Relaxed structures from a DFT study of the C54 TiSi2(001) / one sheet of graphene / bcc Mo(110) junction

They can include metastable forms and reference structures, such as a clean host or a free molecule. Learned potentials proposed many of the starting structures, and made any amorphous part.

The stack (C56Mo105Si70Ti35), relaxed in r2SCAN+rVV10 under constraints:
266
Lattice="12.7995 0 0 6.231 11.1944 0 0 0 37" pbc="T T F"
Ti 6.4 0 6.504
Si 9.162 0.537 6.5
Si 11.841 1.062 6.5
Ti 1.804 1.599 6.504
Si 4.567 2.137 6.5
Si 7.246 2.661 6.5
Ti 10.009 3.198 6.504
Si 12.771 3.736 6.5
Si 2.651 4.26 6.5
Ti 5.413 4.798 6.504
Si 8.176 5.335 6.5
Si 10.855 5.859 6.5
Ti 13.617 6.397 6.504
Si 16.38 6.934 6.5
Si 6.259 7.459 6.5
Ti 9.022 7.996 6.504
Si 11.785 8.533 6.5
Si 14.463 9.058 6.5
Ti 17.226 9.595 6.504
Si 7.189 10.133 6.5
Si 9.868 10.657 6.5
Ti 0 0 8.611
Si 2.763 0.537 8.615
Si 5.441 1.062 8.615
Ti 8.204 1.599 8.611
Si 10.967 2.137 8.615
Si 13.646 2.661 8.615
Ti 3.609 3.198 8.611
Si 6.371 3.736 8.615
Si 9.05 4.26 8.615
Ti 11.813 4.798 8.611
Si 14.576 5.335 8.615
Si 4.455 5.859 8.615
Ti 7.218 6.397 8.611
Si 9.98 6.934 8.615
Si 12.659 7.459 8.615
Ti 15.422 7.996 8.611
Si 5.385 8.533 8.615
Si 8.064 9.058 8.615
Ti 10.826 9.595 8.611
Si 13.589 10.133 8.615
Si 16.268 10.657 8.615
Si 7.739 0.258 10.744
Ti 10.503 0.793 10.733
Si 13.263 1.343 10.748
Si 3.136 1.857 10.744
Ti 5.907 2.391 10.74
Si 8.663 2.945 10.744
Si 11.35 3.459 10.742
Ti 14.114 3.998 10.742
Si 4.084 4.531 10.737
Si 6.754 5.053 10.743
Ti 9.517 5.6 10.735
Si 12.278 6.136 10.744
Si 14.964 6.655 10.739
Ti 4.918 7.196 10.738
Si 7.681 7.743 10.744
Si 10.357 8.258 10.742
Ti 13.123 8.795 10.736
Si 15.886 9.334 10.748
Ti 8.528 10.404 10.743
Si 11.294 10.938 10.742
Si 5.767 9.849 10.751
Si 9.578 1.886 12.813
Si 4.968 3.461 12.839
Si 10.454 4.522 12.83
Si 13.189 5.101 12.85
Si 5.855 6.12 12.834
Si 8.58 6.683 12.832
Si 14.041 7.671 12.828
Si 16.797 8.295 12.842
Si 9.473 9.333 12.834
Si 12.198 9.882 12.843
Si 17.66 10.893 12.842
Si 1.361 0.306 12.856
Ti 4.105 0.801 12.881
Si 6.828 1.298 12.854
Ti 12.297 2.396 12.895
Si 2.246 2.906 12.857
Ti 7.704 4.004 12.902
Ti 3.132 5.591 12.868
Ti 11.302 7.19 12.886
Ti 6.743 8.802 12.913
Ti 14.927 10.397 12.893
Si 9.156 0.74 14.898
Si 11.744 0.904 14.9
Si 4.561 2.276 14.938
Si 7.182 2.51 14.925
Ti 9.996 3.189 14.937
Si 12.813 3.88 14.907
Si 2.624 4.14 14.917
Si 8.222 5.516 14.933
Si 10.813 5.689 14.929
Si 16.4 7.074 14.885
Si 6.197 7.296 14.937
Ti 9.031 8.019 14.948
Si 11.843 8.656 14.901
Si 14.452 8.879 14.858
Si 7.252 10.314 14.93
Si 9.877 10.521 14.925
Ti 5.41 4.793 14.95
Ti 1.758 1.637 15.067
Ti 13.658 6.383 15.084
Ti 17.209 9.596 15.059
Ti 12.688 11.144 15.05
C 13.521 5.83 17.501
C 14.43 6.906 17.512
C 16.235 9.036 17.538
C 14.849 9.315 17.491
C 17.137 10.11 17.503
C 14.372 10.65 17.501
C 13.597 2.1 17.554
C 13.118 3.432 17.639
C 13.957 8.237 17.555
C 12.992 10.923 17.578
C 14.01 4.508 17.698
C 12.695 1.048 17.835
C 2.164 1.825 17.789
C 10.419 0.218 17.879
C 9.045 0.484 17.858
C 11.322 1.302 17.914
C 2.561 4.233 17.925
C 15.77 6.645 17.876
C 16.664 7.74 17.941
C 12.617 8.519 17.893
C 5.681 9.848 17.901
C 12.134 9.84 17.905
C 6.309 1.027 17.959
C 10.864 2.631 18.042
C 3.039 2.909 18.045
C 11.777 3.711 17.96
C 12.201 6.116 17.951
C 6.573 10.91 18.003
C 4.021 0.227 18.139
C 2.624 0.516 18.09
C 4.926 1.307 18.145
C 8.583 1.798 18.136
C 7.198 2.091 18.094
C 4.429 2.63 18.147
C 9.48 2.897 18.1
C 4.841 5.047 18.101
C 11.311 5.035 18.143
C 3.445 5.332 18.099
C 11.732 7.44 18.116
C 5.245 7.457 18.087
C 6.141 8.528 18.144
C 10.757 10.109 18.147
C 6.722 3.427 18.176
C 5.326 3.716 18.223
C 7.611 4.498 18.194
C 9.911 5.31 18.235
C 7.125 5.835 18.245
C 5.731 6.131 18.217
C 8.022 6.9 18.215
C 10.328 7.716 18.176
C 9.841 9.03 18.193
C 8.439 9.305 18.189
C 7.951 10.636 18.196
C 9.003 4.223 18.268
C 9.422 6.631 18.271
C 7.532 8.235 18.251
Mo 9.442 0.216 20.285
Mo 7.03 1.322 20.341
Mo 12.139 1.803 20.319
Mo 2.117 3.517 20.328
Mo 12.427 4.466 20.307
Mo 12.691 7.133 20.348
Mo 5.114 7.749 20.343
Mo 15.428 8.789 20.348
Mo 18.179 10.363 20.334
Mo 1.87 0.822 20.362
Mo 4.568 2.415 20.406
Mo 9.713 2.89 20.383
Mo 7.288 4.02 20.438
Mo 4.857 5.066 20.385
Mo 15.229 6.163 20.361
Mo 7.865 9.36 20.414
Mo 12.968 9.78 20.364
Mo 10.568 10.924 20.419
Mo 9.998 5.532 20.46
Mo 7.578 6.689 20.45
Mo 10.277 8.213 20.457
Mo 10.841 1.039 22.542
Mo 13.555 2.65 22.545
Mo 16.797 9.586 22.536
Mo 14.341 10.646 22.544
Mo 5.669 0.524 22.578
Mo 3.195 1.596 22.569
Mo 8.384 2.098 22.566
Mo 5.921 3.185 22.596
Mo 11.126 3.693 22.572
Mo 3.456 4.255 22.568
Mo 8.658 4.772 22.617
Mo 13.826 5.318 22.56
Mo 6.183 5.862 22.603
Mo 11.404 6.371 22.592
Mo 16.532 6.917 22.564
Mo 8.928 7.45 22.624
Mo 14.1 7.985 22.562
Mo 6.454 8.525 22.598
Mo 11.657 9.048 22.581
Mo 9.187 10.124 22.595
Mo 6.721 11.189 22.558
Mo 9.482 0.245 24.813
Mo 1.852 0.788 24.822
Mo 7.027 1.312 24.826
Mo 12.201 1.848 24.816
Mo 4.569 2.388 24.829
Mo 9.75 2.905 24.826
Mo 2.115 3.451 24.823
Mo 7.291 3.977 24.83
Mo 12.469 4.509 24.823
Mo 4.833 5.055 24.829
Mo 10.017 5.573 24.839
Mo 15.181 6.115 24.821
Mo 7.556 6.65 24.841
Mo 12.734 7.179 24.827
Mo 5.093 7.727 24.825
Mo 10.28 8.246 24.837
Mo 15.446 8.783 24.815
Mo 7.816 9.321 24.832
Mo 12.999 9.845 24.826
Mo 18.162 10.388 24.818
Mo 10.542 10.916 24.828
Mo 5.668 0.518 27.078
Mo 10.841 1.051 27.078
Mo 3.214 1.584 27.078
Mo 8.387 2.117 27.078
Mo 13.559 2.65 27.078
Mo 5.933 3.183 27.078
Mo 11.105 3.716 27.078
Mo 3.478 4.249 27.078
Mo 8.651 4.783 27.078
Mo 13.824 5.316 27.078
Mo 6.197 5.849 27.078
Mo 11.37 6.382 27.078
Mo 16.543 6.915 27.078
Mo 8.916 7.448 27.078
Mo 14.088 7.981 27.078
Mo 6.462 8.514 27.078
Mo 11.634 9.047 27.078
Mo 16.807 9.58 27.078
Mo 9.18 10.113 27.078
Mo 14.353 10.646 27.078
Mo 6.726 11.179 27.078
Mo 9.481 0.252 29.33
Mo 1.855 0.785 29.33
Mo 7.027 1.318 29.33
Mo 12.2 1.851 29.33
Mo 4.573 2.384 29.33
Mo 9.746 2.917 29.33
Mo 2.119 3.45 29.33
Mo 7.292 3.983 29.33
Mo 12.465 4.516 29.33
Mo 4.838 5.049 29.33
Mo 10.011 5.582 29.33
Mo 15.183 6.115 29.33
Mo 7.556 6.648 29.33
Mo 12.729 7.181 29.33
Mo 5.102 7.714 29.33
Mo 10.275 8.247 29.33
Mo 15.448 8.781 29.33
Mo 7.821 9.314 29.33
Mo 12.994 9.847 29.33
Mo 18.166 10.38 29.33
Mo 10.54 10.913 29.33

The stack (C56Mo105Si68Ti34), relaxed in r2SCAN+rVV10 under constraints:
263
Lattice="12.7995 0 0 6.231 11.1944 0 0 0 37" pbc="T T F"
Ti 6.4 0 6.504
Si 9.162 0.537 6.5
Si 11.841 1.062 6.5
Ti 1.804 1.599 6.504
Si 4.567 2.137 6.5
Si 7.246 2.661 6.5
Ti 10.009 3.198 6.504
Si 12.771 3.736 6.5
Si 2.651 4.26 6.5
Ti 5.413 4.798 6.504
Si 8.176 5.335 6.5
Si 10.855 5.859 6.5
Ti 13.617 6.397 6.504
Si 16.38 6.934 6.5
Si 6.259 7.459 6.5
Ti 9.022 7.996 6.504
Si 11.785 8.533 6.5
Si 14.463 9.058 6.5
Ti 17.226 9.595 6.504
Si 7.189 10.133 6.5
Si 9.868 10.657 6.5
Ti 0 0 8.611
Si 2.763 0.537 8.615
Si 5.441 1.062 8.615
Ti 8.204 1.599 8.611
Si 10.967 2.137 8.615
Si 13.646 2.661 8.615
Ti 3.609 3.198 8.611
Si 6.371 3.736 8.615
Si 9.05 4.26 8.615
Ti 11.813 4.798 8.611
Si 14.576 5.335 8.615
Si 4.455 5.859 8.615
Ti 7.218 6.397 8.611
Si 9.98 6.934 8.615
Si 12.659 7.459 8.615
Ti 15.422 7.996 8.611
Si 5.385 8.533 8.615
Si 8.064 9.058 8.615
Ti 10.826 9.595 8.611
Si 13.589 10.133 8.615
Si 16.268 10.657 8.615
Ti 10.51 0.795 10.72
Si 3.127 1.878 10.723
Ti 5.911 2.392 10.718
Si 8.68 2.917 10.713
Ti 14.099 3.995 10.733
Si 6.735 5.044 10.696
Si 14.956 6.639 10.746
Ti 13.144 8.78 10.747
Si 15.907 9.36 10.744
Ti 8.531 10.397 10.723
Si 11.317 10.94 10.69
Si 7.761 0.246 10.753
Si 13.236 1.346 10.767
Si 11.354 3.476 10.766
Si 4.059 4.534 10.758
Ti 9.515 5.611 10.755
Si 12.27 6.134 10.81
Ti 4.904 7.211 10.759
Si 7.717 7.733 10.784
Si 10.363 8.247 10.787
Si 5.769 9.844 10.77
Si 1.378 0.277 12.849
Ti 4.122 0.81 12.776
Si 6.877 1.348 12.828
Si 9.564 1.854 12.827
Si 4.96 3.428 12.825
Ti 7.693 3.969 12.786
Si 10.34 4.462 12.848
Si 13.305 5.105 12.834
Si 5.988 6.075 12.822
Si 9.596 9.462 12.829
Si 12.087 9.903 12.814
Si 17.657 10.928 12.829
Ti 12.313 2.454 12.891
Si 2.209 2.887 12.857
Ti 3.194 5.629 12.896
Si 8.468 6.566 12.924
Si 14.203 7.676 12.894
Si 16.65 8.33 12.925
Ti 6.709 8.758 12.931
Ti 14.878 10.345 12.907
Ti 11.32 7.207 12.966
Si 11.746 4.925 14.637
Si 8.945 8.134 14.627
Si 5.09 7.214 14.713
Si 12.861 8.712 14.71
Si 11.818 0.984 14.842
Si 2.753 4.081 14.842
Si 9.181 0.619 14.854
Si 4.571 2.167 14.924
Si 7.239 2.575 14.936
Si 7.127 10.309 14.902
Ti 6.397 0.089 14.973
Ti 5.432 4.689 14.956
Ti 1.812 1.561 15.062
Ti 10.01 3.041 15.112
Ti 13.804 6.316 15.057
Ti 17.283 9.707 15.052
Si 10.027 11.034 15.121
Si 8.043 4.827 15.163
C 14.615 6.997 17.304
C 13.795 2.151 17.38
C 16.444 9.108 17.363
C 11.016 2.715 17.456
C 13.305 3.501 17.524
C 14.193 4.583 17.476
C 13.718 5.919 17.474
C 14.148 8.328 17.508
C 15.044 9.392 17.452
C 11.943 3.772 17.632
C 15.984 6.72 17.598
C 16.884 7.782 17.669
C 17.315 10.171 17.683
C 14.579 10.701 17.691
C 10.615 0.303 17.802
C 9.246 0.569 17.845
C 12.876 1.131 17.787
C 11.509 1.396 17.785
C 2.338 1.914 17.779
C 9.669 2.979 17.819
C 2.742 4.325 17.814
C 3.63 5.403 17.888
C 12.393 6.177 17.886
C 12.82 8.586 17.945
C 13.203 10.986 17.896
C 8.79 1.91 18.011
C 3.202 2.992 17.997
C 5.026 5.115 18.036
C 11.501 5.076 17.99
C 5.864 9.917 18.018
C 12.316 9.898 18.049
C 2.804 0.601 18.085
C 6.496 1.108 18.117
C 5.512 3.799 18.129
C 9.212 4.3 18.084
C 10.112 5.364 18.063
C 5.43 7.514 18.06
C 11.92 7.493 18.103
C 10.523 7.772 18.143
C 8.148 10.725 18.112
C 6.756 11.019 18.109
C 5.096 1.402 18.19
C 7.406 2.187 18.194
C 4.596 2.719 18.178
C 6.914 3.514 18.201
C 7.33 5.922 18.197
C 5.93 6.198 18.158
C 9.631 6.692 18.195
C 8.232 6.988 18.223
C 7.742 8.321 18.153
C 6.344 8.596 18.181
C 8.631 9.39 18.184
C 10.926 10.182 18.209
C 4.194 0.318 18.269
C 7.824 4.588 18.272
C 10.028 9.099 18.253
Mo 2.017 0.203 20.331
Mo 12.371 1.267 20.253
Mo 9.892 2.314 20.304
Mo 2.313 2.901 20.295
Mo 12.626 3.888 20.253
Mo 10.168 4.968 20.313
Mo 15.394 5.537 20.286
Mo 12.875 6.541 20.298
Mo 13.174 9.183 20.322
Mo 5.54 9.795 20.325
Mo 15.883 10.85 20.306
Mo 7.167 0.673 20.372
Mo 4.735 1.775 20.432
Mo 7.431 3.346 20.41
Mo 5.012 4.478 20.407
Mo 7.702 6.017 20.416
Mo 5.248 7.175 20.37
Mo 10.434 7.65 20.385
Mo 15.61 8.185 20.363
Mo 7.986 8.684 20.4
Mo 10.717 10.292 20.435
Mo 10.994 0.454 22.509
Mo 8.563 1.51 22.541
Mo 13.718 2.051 22.509
Mo 11.281 3.111 22.497
Mo 3.626 3.647 22.546
Mo 13.992 4.708 22.505
Mo 11.558 5.77 22.527
Mo 14.269 7.371 22.523
Mo 16.953 8.991 22.546
Mo 14.525 10.044 22.548
Mo 6.875 10.587 22.539
Mo 3.363 0.979 22.574
Mo 6.095 2.575 22.588
Mo 8.83 4.178 22.573
Mo 6.344 5.247 22.581
Mo 3.894 6.311 22.557
Mo 9.089 6.837 22.582
Mo 6.605 7.918 22.571
Mo 11.829 8.43 22.557
Mo 9.339 9.509 22.586
Mo 12.084 11.097 22.574
Mo 2.012 0.191 24.801
Mo 7.194 0.71 24.81
Mo 12.362 1.255 24.784
Mo 4.733 1.777 24.809
Mo 9.918 2.306 24.793
Mo 2.275 2.853 24.795
Mo 7.461 3.376 24.807
Mo 12.631 3.908 24.784
Mo 4.997 4.446 24.811
Mo 10.183 4.965 24.796
Mo 15.342 5.512 24.791
Mo 7.72 6.047 24.811
Mo 12.895 6.567 24.795
Mo 5.261 7.118 24.81
Mo 10.444 7.633 24.802
Mo 15.61 8.176 24.8
Mo 7.981 8.715 24.803
Mo 13.164 9.234 24.805
Mo 5.528 9.787 24.797
Mo 10.706 10.301 24.81
Mo 15.877 10.843 24.794
Mo 11.005 0.446 27.053
Mo 3.378 0.98 27.053
Mo 8.55 1.513 27.053
Mo 13.723 2.046 27.053
Mo 6.096 2.579 27.053
Mo 11.269 3.112 27.053
Mo 3.642 3.645 27.053
Mo 8.815 4.178 27.053
Mo 13.988 4.711 27.053
Mo 6.361 5.244 27.053
Mo 11.534 5.777 27.053
Mo 3.907 6.31 27.053
Mo 9.08 6.843 27.053
Mo 14.252 7.376 27.053
Mo 6.625 7.909 27.053
Mo 11.798 8.442 27.053
Mo 16.971 8.976 27.053
Mo 9.344 9.509 27.053
Mo 14.517 10.042 27.053
Mo 6.89 10.575 27.053
Mo 12.063 11.108 27.053
Mo 2.018 0.18 29.305
Mo 7.191 0.713 29.305
Mo 12.364 1.246 29.305
Mo 4.737 1.779 29.305
Mo 9.91 2.312 29.305
Mo 2.283 2.845 29.305
Mo 7.456 3.378 29.305
Mo 12.628 3.911 29.305
Mo 5.002 4.444 29.305
Mo 10.174 4.978 29.305
Mo 15.347 5.511 29.305
Mo 7.72 6.044 29.305
Mo 12.893 6.577 29.305
Mo 5.266 7.11 29.305
Mo 10.439 7.643 29.305
Mo 15.612 8.176 29.305
Mo 7.985 8.709 29.305
Mo 13.158 9.242 29.305
Mo 5.531 9.775 29.305
Mo 10.703 10.308 29.305
Mo 15.876 10.841 29.305

The stack (C56Mo105Si68Ti34), relaxed in r2SCAN+rVV10 under constraints:
263
Lattice="12.7995 0 0 6.231 11.1944 0 0 0 37" pbc="T T F"
Ti 6.4 0 6.504
Si 9.162 0.537 6.5
Si 11.841 1.062 6.5
Ti 1.804 1.599 6.504
Si 4.567 2.137 6.5
Si 7.246 2.661 6.5
Ti 10.009 3.198 6.504
Si 12.771 3.736 6.5
Si 2.651 4.26 6.5
Ti 5.413 4.798 6.504
Si 8.176 5.335 6.5
Si 10.855 5.859 6.5
Ti 13.617 6.397 6.504
Si 16.38 6.934 6.5
Si 6.259 7.459 6.5
Ti 9.022 7.996 6.504
Si 11.785 8.533 6.5
Si 14.463 9.058 6.5
Ti 17.226 9.595 6.504
Si 7.189 10.133 6.5
Si 9.868 10.657 6.5
Ti 0 0 8.611
Si 2.763 0.537 8.615
Si 5.441 1.062 8.615
Ti 8.204 1.599 8.611
Si 10.967 2.137 8.615
Si 13.646 2.661 8.615
Ti 3.609 3.198 8.611
Si 6.371 3.736 8.615
Si 9.05 4.26 8.615
Ti 11.813 4.798 8.611
Si 14.576 5.335 8.615
Si 4.455 5.859 8.615
Ti 7.218 6.397 8.611
Si 9.98 6.934 8.615
Si 12.659 7.459 8.615
Ti 15.422 7.996 8.611
Si 5.385 8.533 8.615
Si 8.064 9.058 8.615
Ti 10.826 9.595 8.611
Si 13.589 10.133 8.615
Si 16.268 10.657 8.615
Ti 10.543 0.795 10.744
Ti 5.924 2.401 10.715
Si 8.692 2.91 10.724
Ti 14.118 4.001 10.713
Si 4.063 4.532 10.719
Si 6.744 5.077 10.714
Ti 9.502 5.594 10.722
Si 14.936 6.693 10.742
Ti 4.874 7.202 10.746
Ti 8.531 10.388 10.739
Si 7.774 0.259 10.752
Si 13.293 1.301 10.774
Si 3.169 1.85 10.761
Si 11.396 3.443 10.759
Si 12.234 6.138 10.773
Si 7.639 7.75 10.768
Si 10.343 8.282 10.778
Ti 13.122 8.798 10.753
Si 15.901 9.324 10.775
Si 5.743 9.886 10.802
Si 11.301 10.919 10.778
Si 6.831 1.348 12.819
Si 9.645 1.937 12.825
Si 2.263 2.984 12.812
Si 4.962 3.456 12.812
Ti 7.703 3.994 12.772
Si 10.436 4.492 12.82
Si 13.151 5.018 12.833
Ti 15.911 5.615 12.807
Si 5.82 6.098 12.811
Si 8.558 6.635 12.841
Si 13.858 7.557 12.844
Si 1.528 0.294 12.864
Ti 4.115 0.772 12.922
Ti 12.345 2.335 12.903
Ti 11.255 7.215 12.916
Si 16.913 8.415 12.885
Ti 6.735 8.825 12.946
Si 9.312 9.281 12.873
Si 12.35 9.92 12.865
Ti 14.916 10.39 12.91
Si 17.514 10.836 12.943
Si 15.236 8.305 14.609
Si 10.831 9.635 14.585
Si 6.292 11.137 14.637
Si 9.092 0.79 14.807
Si 7.204 2.615 14.838
Ti 1.822 1.763 14.939
Si 4.606 2.248 14.897
Si 12.697 3.816 14.868
Si 2.658 4.221 14.929
Ti 5.494 4.738 14.933
Si 8.235 5.322 14.89
Si 10.865 5.702 14.864
Si 6.485 7.164 14.876
Ti 6.458 0.149 15.035
Ti 9.133 7.797 15.02
Ti 9.896 3.273 15.075
Ti 13.607 6.245 15.09
Si 3.648 6.38 15.228
C 12.167 6.037 17.302
C 12.575 8.458 17.31
C 10.339 3.935 17.422
C 10.758 6.329 17.353
C 13.063 7.123 17.388
C 10.287 7.664 17.433
C 11.193 8.738 17.387
C 12.991 10.876 17.37
C 13.454 9.53 17.494
C 9.451 2.869 17.603
C 11.723 3.654 17.601
C 12.615 4.728 17.632
C 11.617 11.13 17.615
C 7.641 0.726 17.746
C 9.92 1.541 17.714
C 9.91 5.271 17.737
C 10.741 10.048 17.684
C 8.941 7.932 17.83
C 9.013 0.479 17.854
C 11.282 1.276 17.912
C 12.173 2.345 17.91
C 14.363 6.861 17.929
C 14.778 9.271 17.913
C 4.938 1.236 17.991
C 7.198 2.041 17.997
C 8.115 3.119 17.992
C 8.546 5.53 18.004
C 8.46 9.245 18.028
C 9.374 10.321 17.979
C 15.695 10.348 18.024
C 2.649 0.442 18.1
C 1.246 0.736 18.139
C 13.556 2.061 18.074
C 5.821 2.316 18.058
C 14.454 3.148 18.136
C 5.344 3.652 18.146
C 13.953 4.461 18.052
C 6.243 4.719 18.103
C 8.054 6.851 18.094
C 15.253 7.952 18.13
C 17.081 10.074 18.057
C 17.977 11.139 18.086
C 3.551 1.525 18.163
C 3.056 2.855 18.204
C 7.643 4.442 18.165
C 3.453 5.27 18.235
C 14.852 5.552 18.165
C 6.653 7.12 18.16
C 16.657 7.678 18.162
C 6.159 8.451 18.239
C 17.559 8.743 18.19
C 7.064 9.525 18.16
C 6.569 10.853 18.211
C 3.952 3.94 18.277
C 5.756 6.051 18.25
C 4.353 6.35 18.305
Mo 8.374 0.507 20.24
Mo 5.908 1.562 20.29
Mo 11.093 2.112 20.288
Mo 8.598 3.152 20.312
Mo 11.346 4.782 20.331
Mo 8.927 5.801 20.263
Mo 14.049 6.41 20.34
Mo 9.177 8.475 20.334
Mo 14.327 9.064 20.268
Mo 11.858 10.072 20.345
Mo 17.073 10.615 20.335
Mo 0.754 1.055 20.402
Mo 3.439 2.642 20.433
Mo 13.788 3.749 20.403
Mo 6.158 4.281 20.382
Mo 3.701 5.291 20.446
Mo 6.448 6.94 20.406
Mo 11.613 7.439 20.416
Mo 16.798 7.944 20.396
Mo 6.738 9.584 20.406
Mo 9.436 11.156 20.369
Mo 9.728 1.303 22.511
Mo 7.282 2.366 22.517
Mo 10.004 3.969 22.513
Mo 7.559 5.04 22.546
Mo 10.273 6.644 22.548
Mo 12.961 8.24 22.545
Mo 10.524 9.318 22.549
Mo 15.67 9.847 22.525
Mo 13.227 10.906 22.504
Mo 12.169 0.244 22.564
Mo 4.559 0.779 22.565
Mo 2.092 1.837 22.584
Mo 12.431 2.902 22.559
Mo 4.83 3.436 22.585
Mo 15.138 4.511 22.592
Mo 12.696 5.566 22.564
Mo 5.088 6.109 22.605
Mo 15.395 7.184 22.562
Mo 7.838 7.698 22.556
Mo 5.344 8.776 22.59
Mo 8.082 10.369 22.57
Mo 8.367 0.512 24.79
Mo 0.736 1.038 24.814
Mo 5.919 1.565 24.799
Mo 11.078 2.114 24.796
Mo 3.458 2.644 24.82
Mo 8.633 3.166 24.792
Mo 13.798 3.706 24.819
Mo 6.186 4.23 24.806
Mo 11.347 4.774 24.803
Mo 3.72 5.313 24.815
Mo 8.901 5.831 24.804
Mo 14.063 6.379 24.816
Mo 6.446 6.9 24.812
Mo 11.612 7.442 24.804
Mo 16.781 7.984 24.808
Mo 9.162 8.504 24.813
Mo 14.328 9.051 24.801
Mo 6.707 9.567 24.808
Mo 11.882 10.103 24.802
Mo 17.044 10.646 24.8
Mo 9.428 11.171 24.816
Mo 12.179 0.243 27.059
Mo 4.552 0.776 27.059
Mo 9.725 1.309 27.059
Mo 2.098 1.842 27.059
Mo 7.271 2.375 27.059
Mo 12.444 2.908 27.059
Mo 4.817 3.441 27.059
Mo 9.99 3.974 27.059
Mo 15.162 4.508 27.059
Mo 7.536 5.041 27.059
Mo 12.708 5.574 27.059
Mo 5.082 6.107 27.059
Mo 10.254 6.64 27.059
Mo 15.427 7.173 27.059
Mo 7.8 7.706 27.059
Mo 12.973 8.239 27.059
Mo 5.346 8.772 27.059
Mo 10.519 9.305 27.059
Mo 15.692 9.838 27.059
Mo 8.065 10.371 27.059
Mo 13.238 10.904 27.059
Mo 8.366 0.51 29.311
Mo 0.739 1.043 29.311
Mo 5.912 1.576 29.311
Mo 11.084 2.109 29.311
Mo 3.458 2.642 29.311
Mo 8.63 3.175 29.311
Mo 13.803 3.708 29.311
Mo 6.176 4.241 29.311
Mo 11.349 4.774 29.311
Mo 3.722 5.307 29.311
Mo 8.895 5.84 29.311
Mo 14.068 6.373 29.311
Mo 6.441 6.906 29.311
Mo 11.614 7.439 29.311
Mo 16.786 7.972 29.311
Mo 9.16 8.506 29.311
Mo 14.332 9.039 29.311
Mo 6.705 9.572 29.311
Mo 11.878 10.105 29.311
Mo 17.051 10.638 29.311
Mo 9.424 11.171 29.311
